Relaxed structures from a DFT study of these cases:
- (dimethylamino)trimethylsilane adsorbed on amorphous WO3 with 4.1 OH per nm² (a model of tungsten's native oxide)
- the reaction SiMe3(NMe2) → SiMe3* + NMe2* (SiMe3(NMe2) = (dimethylamino)trimethylsilane) on amorphous WO3 with 4.1 OH per nm² (a model of tungsten's native oxide)
- the reaction O-H* + SiMe3(NMe2) → O-SiMe3* + HNMe2 (SiMe3(NMe2) = (dimethylamino)trimethylsilane) on amorphous WO3 with 4.1 OH per nm² (a model of tungsten's native oxide)
- the reaction SiMe3(NMe2) → SiC5H15N(H)* (in which the surface's O-H bond parts, with what it took from the surface in brackets; SiMe3(NMe2) = (dimethylamino)trimethylsilane) on amorphous WO3 with 4.1 OH per nm² (a model of tungsten's native oxide)

They can include metastable forms and reference structures, such as a clean host or a free molecule. Learned potentials proposed many of the starting structures, and made any amorphous part.

A slab (C5H21NO75SiW24), relaxed in r2SCAN+rVV10 with the first 41 atoms held:
127
Lattice="13 0 0 -6.5 11.2583 0 0 0 32.5" pbc="T T F"
O 9.265 6.312 6
O 4.03 7.802 6.834
O 5.082 1.396 6.901
O 6.802 7.093 6.996
W 8.525 6.497 7.505
O 9.619 2.319 7.848
W 5.19 7.299 7.954
O -4.59 11.031 8.09
O 8.461 4.839 8.161
O -3.351 7.589 8.39
W 5.209 1.922 8.495
O -0.436 8.037 8.542
O 4.078 3.421 8.591
O 6.772 2.964 8.651
O 0 2.267 8.779
O 4.562 5.848 8.786
O 1.914 5.646 9.039
W 8.707 3.062 9.056
O 5.324 8.605 9.173
O 6.236 0.538 9.312
O -2.498 9.728 9.434
O 3.776 1.086 9.534
O 7.17 6.813 9.628
W -1.751 8.041 9.59
W 3.144 4.679 9.686
W -3.952 10.958 9.659
O -5.116 9.355 10.006
O -2.032 6.262 10.066
O 8.383 1.628 10.191
O 9.856 3.882 10.182
O 2.038 3.284 10.321
W 0.402 2.379 10.408
O 1.269 0.734 10.642
W 6.707 8.163 10.662
O -0.513 4.042 10.75
W 7.045 0.512 11.014
O 11.819 1.503 11.228
O 2.555 7.682 11.188
O 1.342 10.29 11.179
O 3.686 5.254 11.292
O -0.996 8.367 11.286
O 5.69 9.83 11.323
W -1.937 4.944 11.453
O 5.285 7.284 11.641
O 5.38 0.218 11.761
O -3.477 10.367 11.793
O 9.294 5.781 12.07
O 7.782 7.858 12.147
W 5.142 11.238 12.228
O -0.977 6.11 12.434
W 3.588 7.038 12.359
O 7.301 1.673 12.514
O 3.492 10.96 12.732
O 3.175 1.573 12.837
O 0.649 2.864 12.816
O 10.638 3.746 12.786
W 3.897 0.043 13.026
W -0.646 8.122 13.165
W 8.768 6.878 13.4
O 1.074 8.629 13.362
O 2.407 6.016 13.484
O -2.659 7.71 13.493
O 3.634 8.45 13.569
O -1.244 9.685 13.624
O 6.153 11.227 13.669
O 4.697 5.841 14.119
O 7.305 5.889 14.086
O 5.379 0.905 14.236
W 6.85 1.896 14.316
O 8.661 2.906 14.363
O 6.11 3.474 14.39
W 2.453 9.761 14.44
O 1.481 11.246 14.44
W 0.744 3.289 14.495
O 8.12 8.373 14.636
O -3.457 10.67 14.649
O 10.983 1.773 14.68
O 2.626 3.528 14.674
W 10.187 3.736 14.71
O 9.719 5.477 14.677
O -0.871 4.11 14.761
O -0.513 7.141 14.834
H -1.325 6.645 15.023
W 3.136 5.313 15.119
O 4.021 10.459 15.341
O 0.472 1.807 15.445
H 0.538 5.811 15.443
W 6.139 5.468 15.485
W 11.819 0.494 15.64
O 1.154 5.05 15.563
W -4.579 9.725 15.813
O 1.879 8.997 15.871
H 2.607 1.643 15.995
O 6.778 10.475 16.14
O 7.151 1.782 16.228
O 4.476 4.655 16.204
O 2.932 6.751 16.226
H 2.355 7.565 16.217
H -0.893 10.475 16.167
H 4.277 1.185 16.255
O 6.129 6.946 16.313
H 7.666 1.051 16.585
H 7.328 3.522 16.645
O 10.227 3.507 16.56
O 7.215 4.498 16.641
C 3.317 1.331 16.746
H -1.407 8.871 16.693
H 10.632 2.763 17.047
C -1.055 9.842 17.044
O -4.031 8.73 17.088
O 11.441 1.055 17.219
N 2.859 0.068 17.375
H 3.423 2.122 17.492
H -0.079 9.681 17.51
H 1.015 0.991 17.876
Si -2.198 10.63 18.276
C 1.785 0.386 18.352
H 5.655 1.485 18.357
H -5.166 10.727 18.726
C 5.187 0.815 19.078
H 2.188 0.954 19.198
H -3.307 8.645 19.328
H 5.978 0.408 19.716
H 4.537 1.411 19.723
C -2.721 9.499 19.659
H -1.811 9.125 20.137
H -3.283 10.038 20.426

A slab (C5H21NO75SiW24), relaxed in r2SCAN+rVV10 with the first 41 atoms held:
127
Lattice="13 0 0 -6.5 11.2583 0 0 0 32.5" pbc="T T F"
O 9.265 6.312 6
O 4.03 7.802 6.834
O 5.082 1.396 6.901
O 6.802 7.093 6.996
W 8.525 6.497 7.505
O 9.619 2.319 7.848
W 5.19 7.299 7.954
O -4.59 11.031 8.09
O 8.461 4.839 8.161
O -3.351 7.589 8.39
W 5.209 1.922 8.495
O -0.436 8.037 8.542
O 4.078 3.421 8.591
O 6.772 2.964 8.651
O 0 2.267 8.779
O 4.562 5.848 8.786
O 1.914 5.646 9.039
W 8.707 3.062 9.056
O 5.324 8.605 9.173
O 6.236 0.538 9.312
O -2.498 9.728 9.434
O 3.776 1.086 9.534
O 7.17 6.813 9.628
W -1.751 8.041 9.59
W 3.144 4.679 9.686
W -3.952 10.958 9.659
O -5.116 9.355 10.006
O -2.032 6.262 10.066
O 8.383 1.628 10.191
O 9.856 3.882 10.182
O 2.038 3.284 10.321
W 0.402 2.379 10.408
O 1.269 0.734 10.642
W 6.707 8.163 10.662
O -0.513 4.042 10.75
W 7.045 0.512 11.014
O 11.819 1.503 11.228
O 2.555 7.682 11.188
O 1.342 10.29 11.179
O 3.686 5.254 11.292
O -0.996 8.367 11.286
O 5.689 9.83 11.325
W -1.934 4.932 11.444
O 5.277 7.286 11.633
O 5.345 0.184 11.723
O -3.518 10.395 11.791
O 9.237 5.731 12.025
O 7.744 7.884 12.196
W 5.122 11.235 12.224
O -1.015 6.112 12.443
W 3.583 7.029 12.358
O 7.27 1.605 12.509
O 3.221 1.691 12.637
O 3.474 10.952 12.728
O 10.64 3.739 12.77
W 3.891 0.158 12.938
O 0.629 2.838 12.863
W -0.721 8.146 13.174
W 8.736 6.801 13.357
O -2.729 7.7 13.428
O 1.005 8.622 13.368
O 2.373 5.997 13.47
O 3.603 8.437 13.562
O -1.361 9.692 13.654
O 6.118 11.226 13.675
O 7.254 5.858 14.041
O 4.651 5.855 14.112
O 5.264 0.92 14.266
O 8.598 2.95 14.266
O 6.023 3.514 14.292
W 6.761 1.925 14.362
W 2.407 9.748 14.428
O 1.393 11.176 14.402
W 0.703 3.261 14.544
O -3.723 10.887 14.54
O 10.917 1.776 14.654
O 2.587 3.495 14.744
W 10.127 3.718 14.683
O 9.696 5.478 14.65
O -0.917 4.079 14.789
O -0.607 7.161 14.846
O 8.147 8.203 14.822
H -1.411 6.644 15.015
W 3.091 5.305 15.102
O 3.957 10.47 15.334
H 0.478 5.812 15.393
O 0.41 1.785 15.507
O 1.101 5.06 15.532
W 6.103 5.427 15.46
W -4.713 9.797 15.595
W 11.732 0.518 15.656
O 1.855 8.958 15.868
O 7.157 1.837 16.105
O 6.671 10.487 16.109
O 4.444 4.646 16.185
O 2.895 6.717 16.245
H 2.351 7.559 16.184
O 6.125 6.89 16.323
H -1.597 10.646 16.3
H 4.227 2.043 16.529
H 7.287 3.437 16.499
O 10.11 3.487 16.53
H -0.107 9.697 16.473
O 7.182 4.427 16.582
H 10.467 2.723 17.023
O -3.837 9.563 17.041
C -0.896 10.217 17.01
H 6.646 0.731 17.12
H 3.04 0.888 17.159
O 11.305 1.065 17.226
C 3.743 1.674 17.435
H -1.416 9.526 17.67
N 6.209 0.06 17.812
H 3.167 2.505 17.851
H 1.538 10.297 18.024
Si 4.946 1.083 18.71
H 6.488 3.021 18.732
C 0.816 10.809 18.66
H 7.801 0.383 19.165
H 0.421 10.107 19.394
C 5.904 2.475 19.477
H -2.86 10.388 19.468
H 5.2 3.188 19.913
C -2.342 11.216 19.956
H 6.574 2.148 20.274
H 3.407 0.522 20.515
H -1.633 10.814 20.682

A slab (C5H21NO75SiW24), relaxed in r2SCAN+rVV10 with the first 41 atoms held:
127
Lattice="13 0 0 -6.5 11.2583 0 0 0 32.5" pbc="T T F"
O 9.265 6.312 6
O 4.03 7.802 6.834
O 5.082 1.396 6.901
O 6.802 7.093 6.996
W 8.525 6.497 7.505
O 9.619 2.319 7.848
W 5.19 7.299 7.954
O -4.59 11.031 8.09
O 8.461 4.839 8.161
O -3.351 7.589 8.39
W 5.209 1.922 8.495
O -0.436 8.037 8.542
O 4.078 3.421 8.591
O 6.772 2.964 8.651
O 0 2.267 8.779
O 4.562 5.848 8.786
O 1.914 5.646 9.039
W 8.707 3.062 9.056
O 5.324 8.605 9.173
O 6.236 0.538 9.312
O -2.498 9.728 9.434
O 3.776 1.086 9.534
O 7.17 6.813 9.628
W -1.751 8.041 9.59
W 3.144 4.679 9.686
W -3.952 10.958 9.659
O -5.116 9.355 10.006
O -2.032 6.262 10.066
O 8.383 1.628 10.191
O 9.856 3.882 10.182
O 2.038 3.284 10.321
W 0.402 2.379 10.408
O 1.269 0.734 10.642
W 6.707 8.163 10.662
O -0.513 4.042 10.75
W 7.045 0.512 11.014
O 11.819 1.503 11.228
O 2.555 7.682 11.188
O 1.342 10.29 11.179
O 3.686 5.254 11.292
O -0.996 8.367 11.286
O 5.688 9.837 11.311
W -1.929 4.937 11.455
O 5.374 0.188 11.74
O 5.285 7.299 11.657
O -3.499 10.412 11.775
O 9.249 5.736 12.03
O 7.77 7.894 12.188
W 5.128 11.235 12.223
O -0.997 6.109 12.441
W 3.57 7.033 12.377
O 7.243 1.673 12.509
O 3.247 1.706 12.637
O 3.476 10.963 12.722
O 0.653 2.881 12.842
O 10.635 3.743 12.781
W 3.882 0.161 12.947
W -0.715 8.169 13.174
W 8.743 6.811 13.36
O -2.702 7.68 13.442
O 1 8.682 13.375
O 2.417 6.001 13.48
O 3.579 8.458 13.583
O -1.384 9.701 13.647
O 6.132 11.21 13.668
O 7.248 5.877 14.021
O 5.314 0.921 14.228
O 4.662 5.83 14.154
W 6.809 1.895 14.327
O 8.625 2.89 14.33
O 7.959 0.017 14.423
O 6.083 3.474 14.405
W 0.732 3.294 14.521
W 2.425 9.785 14.451
O -3.711 10.916 14.512
O 10.946 1.767 14.661
W 10.152 3.711 14.705
O 9.678 5.454 14.652
O 2.606 3.512 14.76
O -0.915 4.067 14.802
O -0.565 7.175 14.838
O 8.189 8.217 14.82
H -1.384 6.711 15.068
W 3.108 5.308 15.188
H 0.49 5.91 15.186
O 3.987 10.474 15.349
O 1.09 5.144 15.392
O 0.439 1.793 15.45
W 6.129 5.49 15.486
W -4.647 9.808 15.608
W 11.787 0.518 15.655
O 1.816 9.043 15.881
O 6.737 10.503 16.127
O 7.121 1.787 16.226
O 4.519 4.701 16.243
O 2.908 6.823 16.166
H 2.321 7.63 16.203
H 4.053 2.097 16.337
O 6.146 6.978 16.3
H 7.59 1.031 16.595
O 10.145 3.485 16.553
H 7.354 3.553 16.637
O 7.252 4.528 16.61
H 2.494 1.426 16.813
O -3.723 9.563 17.01
H 10.559 2.755 17.055
O 11.383 1.089 17.222
C 3.481 1.717 17.182
H 3.971 0.813 17.554
H 0.664 3.036 17.612
H 0.271 4.766 17.601
N 2.291 4.325 18.024
C 0.865 3.995 18.097
H 1.86 6.343 18.434
H 5.497 4.191 18.472
Si 3.313 2.953 18.561
H 3.558 5.898 18.634
C 2.534 5.557 18.781
H 0.512 3.917 19.134
C 4.96 3.565 19.182
H 5.589 2.696 19.398
H 1.537 1.599 19.693
H 2.356 5.421 19.859
C 2.456 2.104 19.996
H 4.85 4.123 20.115
H 3.123 1.345 20.413
H 2.209 2.798 20.804

A slab (C5H21NO75SiW24), relaxed in r2SCAN+rVV10 with the first 41 atoms held:
127
Lattice="13 0 0 -6.5 11.2583 0 0 0 32.5" pbc="T T F"
O 9.265 6.312 6
O 4.03 7.802 6.834
O 5.082 1.396 6.901
O 6.802 7.093 6.996
W 8.525 6.497 7.505
O 9.619 2.319 7.848
W 5.19 7.299 7.954
O -4.59 11.031 8.09
O 8.461 4.839 8.161
O -3.351 7.589 8.39
W 5.209 1.922 8.495
O -0.436 8.037 8.542
O 4.078 3.421 8.591
O 6.772 2.964 8.651
O 0 2.267 8.779
O 4.562 5.848 8.786
O 1.914 5.646 9.039
W 8.707 3.062 9.056
O 5.324 8.605 9.173
O 6.236 0.538 9.312
O -2.498 9.728 9.434
O 3.776 1.086 9.534
O 7.17 6.813 9.628
W -1.751 8.041 9.59
W 3.144 4.679 9.686
W -3.952 10.958 9.659
O -5.116 9.355 10.006
O -2.032 6.262 10.066
O 8.383 1.628 10.191
O 9.856 3.882 10.182
O 2.038 3.284 10.321
W 0.402 2.379 10.408
O 1.269 0.734 10.642
W 6.707 8.163 10.662
O -0.513 4.042 10.75
W 7.045 0.512 11.014
O 11.819 1.503 11.228
O 2.555 7.682 11.188
O 1.342 10.29 11.179
O 3.686 5.254 11.292
O -0.996 8.367 11.286
O 5.689 9.83 11.327
W -1.934 4.932 11.445
O 5.277 7.285 11.632
O 5.345 0.185 11.723
O -3.519 10.396 11.791
O 9.237 5.731 12.026
O 7.744 7.884 12.196
W 5.122 11.236 12.225
O -1.015 6.112 12.443
W 3.583 7.029 12.358
O 7.269 1.605 12.509
O 3.22 1.692 12.637
O 3.474 10.952 12.73
O 10.642 3.741 12.772
W 3.89 0.159 12.938
O 0.629 2.841 12.87
W -0.721 8.147 13.174
W 8.736 6.801 13.357
O -2.729 7.699 13.429
O 1.005 8.624 13.367
O 2.374 5.997 13.471
O 3.604 8.438 13.562
O -1.362 9.692 13.654
O 6.118 11.228 13.676
O 7.254 5.859 14.041
O 4.651 5.856 14.113
O 5.263 0.919 14.266
O 8.599 2.95 14.267
O 6.023 3.515 14.294
W 6.761 1.925 14.364
W 2.408 9.75 14.426
O 1.393 11.177 14.404
O -3.725 10.888 14.539
W 0.702 3.263 14.551
O 10.917 1.778 14.657
W 10.127 3.719 14.685
O 9.695 5.478 14.651
O 2.586 3.496 14.752
O -0.919 4.08 14.795
O -0.605 7.161 14.847
O 8.147 8.204 14.822
H -1.41 6.646 15.017
W 3.092 5.307 15.103
O 3.957 10.471 15.333
H 0.477 5.818 15.389
O 0.408 1.787 15.513
O 1.1 5.066 15.531
W 6.103 5.428 15.462
W -4.714 9.798 15.595
W 11.732 0.519 15.658
O 1.857 8.958 15.866
O 7.156 1.836 16.107
O 6.671 10.487 16.11
O 4.445 4.649 16.187
O 2.896 6.719 16.246
H 2.353 7.561 16.184
O 6.127 6.892 16.324
H -1.592 10.638 16.299
H 7.285 3.437 16.501
O 10.107 3.488 16.533
H -0.106 9.683 16.473
H 4.252 2.087 16.555
O 7.182 4.428 16.583
H 10.464 2.725 17.026
O -3.837 9.565 17.041
C -0.893 10.207 17.009
H 6.653 0.72 17.118
H 3.08 0.887 17.129
O 11.302 1.064 17.228
C 3.762 1.678 17.441
H -1.415 9.519 17.67
N 6.218 0.048 17.81
H 3.163 2.483 17.875
H 1.543 10.279 18.017
Si 4.96 1.073 18.714
C 0.827 10.795 18.655
H 6.533 2.985 18.753
H 7.817 0.369 19.156
H 0.432 10.096 19.392
C 5.927 2.452 19.49
H -2.864 10.383 19.458
H 5.229 3.18 19.912
C -2.336 11.202 19.952
H 6.578 2.118 20.3
H 3.421 0.511 20.519
H -1.629 10.786 20.671

A slab (C5H21NO75SiW24), relaxed in r2SCAN+rVV10 with the first 41 atoms held:
127
Lattice="13 0 0 -6.5 11.2583 0 0 0 32.5" pbc="T T F"
O 9.265 6.312 6
O 4.03 7.802 6.834
O 5.082 1.396 6.901
O 6.802 7.093 6.996
W 8.525 6.497 7.505
O 9.619 2.319 7.848
W 5.19 7.299 7.954
O -4.59 11.031 8.09
O 8.461 4.839 8.161
O -3.351 7.589 8.39
W 5.209 1.922 8.495
O -0.436 8.037 8.542
O 4.078 3.421 8.591
O 6.772 2.964 8.651
O 0 2.267 8.779
O 4.562 5.848 8.786
O 1.914 5.646 9.039
W 8.707 3.062 9.056
O 5.324 8.605 9.173
O 6.236 0.538 9.312
O -2.498 9.728 9.434
O 3.776 1.086 9.534
O 7.17 6.813 9.628
W -1.751 8.041 9.59
W 3.144 4.679 9.686
W -3.952 10.958 9.659
O -5.116 9.355 10.006
O -2.032 6.262 10.066
O 8.383 1.628 10.191
O 9.856 3.882 10.182
O 2.038 3.284 10.321
W 0.402 2.379 10.408
O 1.269 0.734 10.642
W 6.707 8.163 10.662
O -0.513 4.042 10.75
W 7.045 0.512 11.014
O 11.819 1.503 11.228
O 2.555 7.682 11.188
O 1.342 10.29 11.179
O 3.686 5.254 11.292
O -0.996 8.367 11.286
O 5.676 9.836 11.302
W -1.934 4.949 11.444
O 5.276 7.295 11.64
O 5.394 0.196 11.773
O -3.464 10.345 11.793
O 9.291 5.768 12.064
O 7.777 7.855 12.152
W 5.134 11.236 12.217
O -0.973 6.112 12.421
W 3.583 7.047 12.373
O 7.31 1.687 12.509
O 3.476 10.978 12.724
O 3.171 1.555 12.794
O 0.576 2.725 12.767
O 10.656 3.741 12.783
W 3.896 0.035 13.023
W -0.632 8.144 13.162
O 1.097 8.752 13.288
W 8.789 6.881 13.393
O -2.651 7.722 13.427
O 2.338 6.099 13.532
O 3.651 8.478 13.551
O -1.241 9.68 13.696
O 6.151 11.19 13.652
O 4.646 5.857 14.102
O 7.303 5.916 14.096
O 5.372 0.938 14.222
W 6.848 1.916 14.308
O 2.578 3.608 14.337
O 7.977 0.042 14.447
O 8.701 2.909 14.416
W 0.743 3.209 14.431
O 6.132 3.506 14.359
W 2.417 9.793 14.372
O 11.08 1.829 14.642
O 9.735 5.473 14.647
O -3.466 10.696 14.644
W 10.23 3.743 14.689
O -0.74 4.246 14.687
H -0.692 6.199 14.724
O -0.421 7.135 14.739
O 8.163 8.374 14.652
W 3.058 5.297 15.106
O 4.01 10.51 15.313
O 0.541 1.739 15.406
W 6.092 5.506 15.444
W 11.828 0.485 15.618
O 1.885 9.022 15.818
W -4.578 9.745 15.816
H 2.702 1.691 15.915
O 1.359 4.578 16.016
O 4.416 4.643 16.145
H 2.254 7.598 16.122
O 6.763 10.461 16.136
O 7.11 1.819 16.229
O 2.743 6.722 16.196
H -0.881 10.48 16.194
H 4.348 1.204 16.266
O 6.049 6.979 16.281
O 10.389 3.563 16.538
H 0.763 5.185 16.469
H 7.635 1.102 16.599
O 7.121 4.533 16.645
C 3.369 1.377 16.707
H 7.219 3.556 16.651
H -1.426 8.888 16.726
H 10.75 2.787 17.011
O -4.033 8.782 17.115
C -1.067 9.858 17.073
O 11.459 1.08 17.19
N 2.864 0.133 17.343
H 3.455 2.18 17.443
H -0.101 9.691 17.558
H 1.033 1.104 17.802
C 1.783 0.491 18.3
Si -2.218 10.681 18.278
H 5.665 1.521 18.356
H -5.193 10.849 18.684
C 5.179 0.862 19.076
H 2.187 1.066 19.141
H -3.357 8.725 19.359
H 5.955 0.449 19.727
H 4.529 1.472 19.708
C -2.777 9.588 19.678
H -1.878 9.227 20.186
H -3.353 10.149 20.416

A slab (C5H21NO75SiW24), relaxed in r2SCAN+rVV10 with the first 41 atoms held:
127
Lattice="13 0 0 -6.5 11.2583 0 0 0 32.5" pbc="T T F"
O 9.265 6.312 6
O 4.03 7.802 6.834
O 5.082 1.396 6.901
O 6.802 7.093 6.996
W 8.525 6.497 7.505
O 9.619 2.319 7.848
W 5.19 7.299 7.954
O -4.59 11.031 8.09
O 8.461 4.839 8.161
O -3.351 7.589 8.39
W 5.209 1.922 8.495
O -0.436 8.037 8.542
O 4.078 3.421 8.591
O 6.772 2.964 8.651
O 0 2.267 8.779
O 4.562 5.848 8.786
O 1.914 5.646 9.039
W 8.707 3.062 9.056
O 5.324 8.605 9.173
O 6.236 0.538 9.312
O -2.498 9.728 9.434
O 3.776 1.086 9.534
O 7.17 6.813 9.628
W -1.751 8.041 9.59
W 3.144 4.679 9.686
W -3.952 10.958 9.659
O -5.116 9.355 10.006
O -2.032 6.262 10.066
O 8.383 1.628 10.191
O 9.856 3.882 10.182
O 2.038 3.284 10.321
W 0.402 2.379 10.408
O 1.269 0.734 10.642
W 6.707 8.163 10.662
O -0.513 4.042 10.75
W 7.045 0.512 11.014
O 11.819 1.503 11.228
O 2.555 7.682 11.188
O 1.342 10.29 11.179
O 3.686 5.254 11.292
O -0.996 8.367 11.286
O 5.691 9.834 11.315
W -1.932 4.935 11.453
O 5.282 7.295 11.648
O 5.375 0.18 11.739
O -3.5 10.404 11.77
O 9.243 5.729 12.035
O 7.757 7.883 12.195
W 5.132 11.235 12.226
O -1.003 6.109 12.441
W 3.576 7.037 12.369
O 7.238 1.672 12.509
O 3.248 1.695 12.637
O 3.48 10.96 12.718
O 10.638 3.74 12.78
W 3.883 0.149 12.945
O 0.635 2.85 12.862
W -0.719 8.158 13.176
W 8.736 6.801 13.369
O -2.712 7.674 13.441
O 0.997 8.671 13.37
O 2.398 6.005 13.463
O 3.581 8.45 13.581
O -1.387 9.692 13.649
O 6.135 11.208 13.673
O 7.249 5.862 14.049
O 4.664 5.826 14.127
O 5.314 0.91 14.23
W 6.806 1.885 14.331
O 8.624 2.888 14.322
O 7.951 0.006 14.419
O 6.076 3.464 14.418
W 2.413 9.772 14.45
W 0.724 3.27 14.541
O -3.726 10.901 14.502
O 10.949 1.76 14.656
O 2.606 3.507 14.721
W 10.151 3.703 14.704
O 9.681 5.448 14.654
O -0.914 4.06 14.807
O -0.57 7.164 14.838
O 8.188 8.202 14.836
W 3.1 5.3 15.131
H -1.39 6.701 15.068
H 0.484 5.866 15.254
O 3.977 10.462 15.342
O 1.097 5.107 15.435
O 0.443 1.779 15.487
W 6.108 5.472 15.494
W -4.659 9.802 15.61
W 11.775 0.503 15.655
O 1.807 9.024 15.873
O 6.719 10.485 16.125
H 3.104 1.543 16.249
O 7.143 1.778 16.222
O 4.466 4.7 16.233
O 2.886 6.774 16.185
H 2.281 7.562 16.21
O 6.121 6.962 16.301
H 7.6 1.02 16.6
O 10.135 3.477 16.551
O 7.209 4.512 16.635
H 7.329 3.538 16.652
H 4.547 2.345 16.845
O -3.733 9.581 17.014
C 3.739 1.669 17.128
H 10.545 2.754 17.064
O 11.356 1.068 17.219
H 4.179 0.697 17.368
H 0.102 2.994 17.807
H 0.147 4.763 17.758
N 1.982 3.853 18.232
H 0.809 0.812 18.298
C 0.526 3.879 18.282
H 2.072 5.943 18.425
Si 2.79 2.319 18.593
H 3.601 5.119 18.715
C 2.524 5.051 18.867
C 1.518 1.045 19.095
H 0.138 3.919 19.313
H 2.03 0.114 19.35
H 4.812 3.247 19.729
H 2.323 5.081 19.949
H 0.938 1.359 19.966
C 4 2.568 19.998
H 4.452 1.606 20.256
H 3.521 2.959 20.898

A slab (C3H14O75SiW24), relaxed in r2SCAN+rVV10 with the first 41 atoms held:
117
Lattice="13 0 0 -6.5 11.2583 0 0 0 32.5" pbc="T T F"
O 9.265 6.312 6
O 4.03 7.802 6.834
O 5.082 1.396 6.901
O 6.802 7.093 6.996
W 8.525 6.497 7.505
O 9.619 2.319 7.848
W 5.19 7.299 7.954
O -4.59 11.031 8.09
O 8.461 4.839 8.161
O -3.351 7.589 8.39
W 5.209 1.922 8.495
O -0.436 8.037 8.541
O 4.078 3.421 8.591
O 6.772 2.964 8.651
O 0 2.267 8.779
O 4.562 5.848 8.786
O 1.914 5.646 9.039
W 8.707 3.062 9.056
O 5.324 8.605 9.173
O 6.236 0.538 9.312
O -2.498 9.728 9.434
O 3.776 1.086 9.534
O 7.17 6.813 9.628
W -1.751 8.041 9.59
W 3.144 4.679 9.686
W -3.952 10.958 9.659
O -5.116 9.355 10.006
O -2.032 6.262 10.066
O 8.383 1.628 10.191
O 9.856 3.882 10.182
O 2.038 3.284 10.321
W 0.402 2.379 10.408
O 1.269 0.734 10.642
W 6.707 8.163 10.662
O -0.513 4.042 10.75
W 7.045 0.512 11.014
O 11.819 1.503 11.228
O 2.555 7.682 11.188
O 1.342 10.29 11.179
O 3.686 5.254 11.291
O -0.996 8.367 11.286
O 5.693 9.842 11.349
W -1.947 4.902 11.484
O 5.256 7.3 11.635
O 5.371 0.19 11.733
O -3.5 10.42 11.781
O 9.203 5.724 12.002
O 7.712 7.868 12.203
W 5.101 11.249 12.215
W 3.577 7.033 12.364
O 7.241 1.668 12.509
O -1.021 6.116 12.46
O 3.241 1.711 12.649
O 3.45 10.986 12.676
O 10.636 3.744 12.769
O 0.595 2.829 12.902
W 3.89 0.168 12.95
W -0.782 8.128 13.162
W 8.743 6.759 13.369
O -2.737 7.709 13.352
O 0.981 8.644 13.396
O 2.349 5.999 13.463
O 3.569 8.451 13.577
O -1.386 9.691 13.635
O 12.548 0.014 13.729
O 7.203 5.875 14.032
O 4.617 5.845 14.099
O 5.326 0.918 14.216
W 6.805 1.935 14.324
O 8.588 2.905 14.349
O 6.031 3.491 14.374
W 2.293 9.702 14.409
O 1.448 11.253 14.421
O -3.706 10.911 14.523
W 0.664 3.254 14.58
O 9.658 5.525 14.634
O 10.855 1.752 14.844
O 2.548 3.5 14.773
O -0.652 7.168 14.846
W 10.088 3.732 14.894
O -0.975 4.04 14.855
O 8.243 8.18 14.859
H -1.451 6.65 15.04
W 3.046 5.311 15.1
O 3.974 10.418 15.316
H 0.427 5.828 15.373
O 0.387 1.765 15.52
O 1.051 5.077 15.521
W 6.06 5.498 15.464
W 11.741 0.407 15.595
W -4.621 9.784 15.615
O 1.789 9.04 15.908
O 6.729 10.435 16.072
O 7.067 1.796 16.225
O 4.411 4.696 16.187
O 2.845 6.751 16.211
H 2.238 7.532 16.232
O 6.055 6.989 16.27
H 7.533 1.045 16.606
O 9.97 3.625 16.598
O 7.141 4.542 16.624
H 7.265 3.569 16.653
O -3.732 9.605 17.052
O 11.469 0.827 17.334
H -0.763 3.708 17.924
H 0.746 2.796 18.158
C -0.23 3.026 18.59
Si 11.776 1.486 18.871
H 9.572 2.545 18.976
H -5.832 11.208 19.253
H -0.061 3.545 19.537
C 10.107 1.825 19.598
H 9.513 0.912 19.675
C 12.726 0.165 19.761
H 5.655 10.494 19.814
H 10.202 2.246 20.602
H -0.04 0.475 20.783
